Relaxed crystal structures

AgInS2 (Pna21), relaxed in r2SCAN+rVV10:
{"group": "Pna2_1", "cell": {"a": 7.009, "b": 8.249, "c": 6.715}, "sites": [["Ag", "4a", 0.088, 0.6235, 0], ["In", "4a", 0.0773, 0.1255, -0.0043], ["S", "4a", 0.0725, 0.1227, 0.3644], ["S", "4a", 0.0885, 0.6281, 0.3775]]}

CdIn2SiP4 (I-42m), relaxed in r2SCAN+rVV10:
{"group": "I-42m", "cell": {"a": 5.785, "c": 11.1}, "sites": [["Si", "2a", 0, 0, 0], ["Cd", "2b", 0, 0, 0.5], ["In", "4d", 0, 0.5, 0.25], ["P", "8i", 0.2264, 0.2264, 0.1156]]}

ZnIn2GeP4 (I-42m), relaxed in r2SCAN+rVV10:
{"group": "I-42m", "cell": {"a": 5.648, "c": 11.298}, "sites": [["Ge", "2a", 0, 0, 0], ["Zn", "2b", 0, 0, 0.5], ["In", "4d", 0, 0.5, 0.25], ["P", "8i", 0.2459, 0.2459, 0.1132]]}

ZnIn2SiP4 (I-42m), relaxed in r2SCAN+rVV10:
{"group": "I-42m", "cell": {"a": 5.613, "c": 11.16}, "sites": [["Si", "2a", 0, 0, 0], ["Zn", "2b", 0, 0, 0.5], ["In", "4d", 0, 0.5, 0.25], ["P", "8i", 0.2392, 0.2392, 0.1106]]}

ZnIn2SiP4 (I-4), relaxed in r2SCAN+rVV10:
{"group": "I-4", "cell": {"a": 5.611, "c": 11.103}, "sites": [["Si", "2a", 0, 0, 0], ["In", "2b", 0, 0, 0.5], ["Zn", "2c", 0, 0.5, 0.25], ["In", "2d", 0, 0.5, 0.75], ["P", "8g", 0.2134, 0.2401, 0.1226]]}

ZnIn2SiP4 (Pc), relaxed in r2SCAN+rVV10:
{"group": "Pn", "cell": {"a": 7.892, "b": 6.818, "c": 6.504, "beta": 89.94}, "sites": [["Si", "2a", 0.125, 0.8275, 0], ["Zn", "2a", 0.3725, 0.3263, 0.0033], ["In", "2a", 0.6236, 0.8458, 0.0006], ["In", "2a", 0.877, 0.3303, 0.0028], ["P", "2a", 0.112, 0.8131, 0.3461], ["P", "2a", 0.3948, 0.3204, 0.3668], ["P", "2a", 0.6377, 0.8601, 0.3925], ["P", "2a", 0.8545, 0.3417, 0.3939]]}

CdIn2GeP4 (I-4), relaxed in r2SCAN+rVV10:
{"group": "I-4", "cell": {"a": 5.749, "c": 11.535}, "sites": [["Ge", "2a", 0, 0, 0], ["In", "2b", 0, 0, 0.5], ["Cd", "2c", 0, 0.5, 0.25], ["In", "2d", 0, 0.5, 0.75], ["P", "8g", 0.2326, 0.2325, 0.1194]]}

CdIn2GeP4 (Pmn21), relaxed in r2SCAN+rVV10:
{"group": "Pmn2_1", "cell": {"a": 8.177, "b": 6.982, "c": 6.681}, "sites": [["Ge", "2a", 0, 0.8246, 0], ["Cd", "2a", 0, 0.1561, 0.5], ["In", "4b", 0.2473, 0.3279, 0.0027], ["P", "2a", 0, 0.8199, 0.3487], ["P", "2a", 0, 0.1382, 0.8838], ["P", "4b", 0.2647, 0.3255, 0.3846]]}
